Relaxed surfaces of Zr3TeCl7 (P-3m1)

Miller indices refer to the conventional cell with roughly a = 7.3 Å, c = 12.4 Å. A slab's termination, or an adsorbate's site, needn't be the most stable one. Unless it was free, the lattice is the bulk crystal's, which may come from another functional.

A (0001) slab (14 Cl, 2 Te and 6 Zr atoms, net moment 6 μB), relaxed in r2SCAN+rVV10:
22
Lattice="7.3202 0 0 -3.6601 6.3395 0 0 0 25.2482" pbc="T T F"
Te 3.66 2.113 7.49
Cl 0 2.144 8.302
Cl -1.803 5.267 8.302
Cl 1.803 5.267 8.302
Zr 3.66 0.213 9.589
Zr 2.014 3.063 9.589
Zr 5.306 3.063 9.589
Cl 0 4.226 11.019
Cl 1.868 1.078 11.162
Cl 5.452 1.078 11.162
Cl 3.66 4.183 11.162
Cl 0 2.157 14.087
Cl -1.792 5.261 14.087
Cl 1.792 5.261 14.087
Cl 3.66 2.113 14.229
Zr -1.646 3.276 15.66
Zr 1.646 3.276 15.66
Zr 0 6.127 15.66
Cl 1.857 1.072 16.946
Cl 5.463 1.072 16.946
Cl 3.66 4.195 16.946
Te 0 4.226 17.758

A (0001) slab with CO added as an adsorbate (1 C, 14 Cl, 1 O, 2 Te and 6 Zr atoms, net moment 2 μB), relaxed in r2SCAN+rVV10 with the first 11 atoms held:
24
Lattice="7.3202 0 0 -3.6601 6.3395 0 0 0 25.2482" pbc="T T F"
Te 3.66 2.113 6.24
Cl 0 2.144 7.052
Cl -1.803 5.267 7.052
Cl 1.803 5.267 7.052
Zr 3.66 0.213 8.339
Zr 2.014 3.063 8.339
Zr 5.306 3.063 8.339
Cl 0 4.226 9.769
Cl 1.868 1.078 9.912
Cl 5.452 1.078 9.912
Cl 3.66 4.183 9.912
Cl -1.816 5.277 12.811
Cl 1.814 5.276 12.812
Cl 0 2.14 12.901
Cl 3.66 2.13 12.979
Zr -1.654 3.329 14.413
Zr 1.653 3.328 14.414
Zr -0.001 6.086 14.378
Cl 1.887 1.084 15.674
Cl 5.439 1.08 15.668
Cl 3.66 4.277 15.673
Te -0.001 4.151 16.552
C 3.741 1.583 18.675
O 3.952 2.69 18.691

A (0001) slab (14 Cl, 2 Te and 6 Zr atoms, net moment 2 μB), relaxed in HSE06+D4 with the first 11 atoms held:
22
Lattice="7.3202 0 0 -3.6601 6.3395 0 0 0 25.2482" pbc="T T F"
Te 3.66 2.113 6.24
Cl 0 2.144 7.052
Cl -1.803 5.267 7.052
Cl 1.803 5.267 7.052
Zr 3.66 0.213 8.339
Zr 2.014 3.063 8.339
Zr 5.306 3.063 8.339
Cl 0 4.226 9.769
Cl 1.868 1.078 9.912
Cl 5.452 1.078 9.912
Cl 3.66 4.183 9.912
Cl -1.798 5.272 12.867
Cl 1.798 5.272 12.867
Cl 3.66 2.14 13.044
Cl 0 2.155 12.969
Zr 0 6.094 14.42
Zr -1.652 3.339 14.465
Zr 1.652 3.339 14.465
Cl 1.894 1.097 15.708
Cl 5.426 1.097 15.708
Cl 3.66 4.284 15.712
Te 0 4.166 16.576
